Relaxed structures from a DFT study of SiHCH3 adsorbed on W(110)

They can include metastable forms and reference structures, such as a clean host or a free molecule. Learned potentials proposed many of the starting structures, and made any amorphous part.

A slab (CH4SiW64), relaxed in rev-vdW-DF2 with the first 32 atoms held:
70
Lattice="10.9878 0 0 -3.6626 10.3594 0 0 0 25" pbc="T T F"
W 0 0 6
W 2.747 0 6
W 5.494 0 6
W 8.241 0 6
W -0.916 2.59 6
W 1.831 2.59 6
W 4.578 2.59 6
W 7.325 2.59 6
W -1.831 5.18 6
W 0.916 5.18 6
W 3.663 5.18 6
W 6.41 5.18 6
W -2.747 7.769 6
W 0 7.769 6
W 2.747 7.769 6
W 5.494 7.769 6
W 0.916 1.295 8.243
W 3.663 1.295 8.243
W 6.41 1.295 8.243
W 9.156 1.295 8.243
W 0 3.885 8.243
W 2.747 3.885 8.243
W 5.494 3.885 8.243
W 8.241 3.885 8.243
W -0.916 6.475 8.243
W 1.831 6.475 8.243
W 4.578 6.475 8.243
W 7.325 6.475 8.243
W -1.831 9.064 8.243
W 0.916 9.064 8.243
W 3.663 9.064 8.243
W 6.41 9.064 8.243
W 2.737 0.002 10.49
W 8.232 0.007 10.496
W 10.976 0.01 10.495
W -0.914 2.595 10.497
W 1.834 2.591 10.487
W 4.588 2.584 10.496
W 7.33 2.595 10.472
W -1.818 5.199 10.461
W 0.923 5.177 10.491
W 3.675 5.171 10.495
W 6.413 5.182 10.497
W 0.003 7.773 10.493
W 2.751 7.76 10.489
W 5.494 7.772 10.486
W 8.236 7.776 10.49
W 1.818 10.34 10.463
W 3.637 1.294 12.649
W -0.923 6.463 12.646
W 0.905 9.049 12.636
W 3.67 9.041 12.648
W 6.376 1.248 12.696
W 0.904 1.301 12.663
W 9.159 1.316 12.718
W 0.015 3.877 12.661
W 2.772 3.879 12.662
W 5.516 3.898 12.712
W 8.274 3.935 12.668
W 1.833 6.465 12.657
W 4.588 6.467 12.662
W 7.314 6.488 12.661
W -1.842 9.062 12.657
W 6.396 9.085 12.662
H 6.285 1.223 14.514
Si 7.372 2.588 14.539
C 7.418 2.654 16.416
H 8.073 3.472 16.745
H 7.801 1.704 16.818
H 6.406 2.823 16.813

A slab (CH4SiW64), relaxed in rev-vdW-DF2 with the first 32 atoms held:
70
Lattice="10.9878 0 0 -3.6626 10.3594 0 0 0 25" pbc="T T F"
W 0 0 6
W 2.747 0 6
W 5.494 0 6
W 8.241 0 6
W -0.916 2.59 6
W 1.831 2.59 6
W 4.578 2.59 6
W 7.325 2.59 6
W -1.831 5.18 6
W 0.916 5.18 6
W 3.663 5.18 6
W 6.41 5.18 6
W -2.747 7.769 6
W 0 7.769 6
W 2.747 7.769 6
W 5.494 7.769 6
W 0.916 1.295 8.243
W 3.663 1.295 8.243
W 6.41 1.295 8.243
W 9.156 1.295 8.243
W 0 3.885 8.243
W 2.747 3.885 8.243
W 5.494 3.885 8.243
W 8.241 3.885 8.243
W -0.916 6.475 8.243
W 1.831 6.475 8.243
W 4.578 6.475 8.243
W 7.325 6.475 8.243
W -1.831 9.064 8.243
W 0.916 9.064 8.243
W 3.663 9.064 8.243
W 6.41 9.064 8.243
W 2.748 -0.001 10.487
W 5.491 0.009 10.489
W 1.826 2.592 10.499
W 4.563 2.601 10.496
W 7.314 2.592 10.489
W 10.058 2.568 10.46
W -1.83 5.174 10.499
W 0.919 5.178 10.489
W 3.661 5.185 10.497
W 6.409 5.181 10.487
W -2.733 7.758 10.496
W 0.006 7.768 10.496
W 2.761 7.792 10.455
W 5.505 7.769 10.489
W -3.657 10.348 10.488
W 4.581 10.357 10.486
W 3.666 9.066 12.636
W 0.946 1.263 12.654
W 3.657 1.31 12.662
W 6.401 1.302 12.653
W 9.167 1.276 12.652
W -0.041 3.807 12.689
W 2.718 3.896 12.738
W 5.471 3.892 12.659
W 8.201 3.896 12.664
W -0.888 6.463 12.728
W 1.88 6.542 12.658
W 4.595 6.474 12.657
W 7.35 6.463 12.661
W -1.812 9.041 12.66
W 0.911 9.079 12.66
W 6.421 9.066 12.658
H 9.487 2.972 13.774
Si 0.948 5.18 14.489
C 0.908 5.182 16.372
H -0.033 4.741 16.731
H 1.747 4.586 16.758
H 0.996 6.209 16.754

A slab (CH4SiW64), relaxed in rev-vdW-DF2 with the first 32 atoms held:
70
Lattice="10.9878 0 0 -3.6626 10.3594 0 0 0 25" pbc="T T F"
W 0 0 6
W 2.747 0 6
W 5.494 0 6
W 8.241 0 6
W -0.916 2.59 6
W 1.831 2.59 6
W 4.578 2.59 6
W 7.325 2.59 6
W -1.831 5.18 6
W 0.916 5.18 6
W 3.663 5.18 6
W 6.41 5.18 6
W -2.747 7.769 6
W 0 7.769 6
W 2.747 7.769 6
W 5.494 7.769 6
W 0.916 1.295 8.243
W 3.663 1.295 8.243
W 6.41 1.295 8.243
W 9.156 1.295 8.243
W 0 3.885 8.243
W 2.747 3.885 8.243
W 5.494 3.885 8.243
W 8.241 3.885 8.243
W -0.916 6.475 8.243
W 1.831 6.475 8.243
W 4.578 6.475 8.243
W 7.325 6.475 8.243
W -1.831 9.064 8.243
W 0.916 9.064 8.243
W 3.663 9.064 8.243
W 6.41 9.064 8.243
W 2.756 0.026 10.454
W -0.911 2.587 10.49
W 1.826 2.599 10.485
W 4.578 2.59 10.489
W 7.329 2.582 10.492
W 0.898 5.192 10.503
W 3.653 5.181 10.485
W 6.388 5.162 10.454
W 9.144 5.174 10.488
W -2.736 7.762 10.494
W 0.001 7.783 10.488
W 2.751 7.766 10.49
W 5.499 7.765 10.496
W -3.657 10.356 10.496
W 1.84 10.358 10.492
W 4.591 10.351 10.497
W 3.659 1.289 12.637
W 5.499 3.89 12.638
W 7.266 6.411 12.646
W -1.791 9.141 12.646
W 0.907 1.312 12.664
W 6.41 1.295 12.664
W 9.167 1.273 12.661
W -0.001 3.882 12.668
W 2.745 3.886 12.653
W 8.248 3.864 12.651
W 1.833 6.477 12.668
W 4.559 6.477 12.664
W 6.433 9.048 12.716
W 0.938 9.065 12.651
W 3.687 9.062 12.661
W -0.894 6.46 12.781
Si -2.476 7.577 14.488
H -0.959 6.504 14.59
C -2.65 7.699 16.355
H 7.47 8.325 16.601
H 8.192 6.699 16.788
H -1.747 8.152 16.79
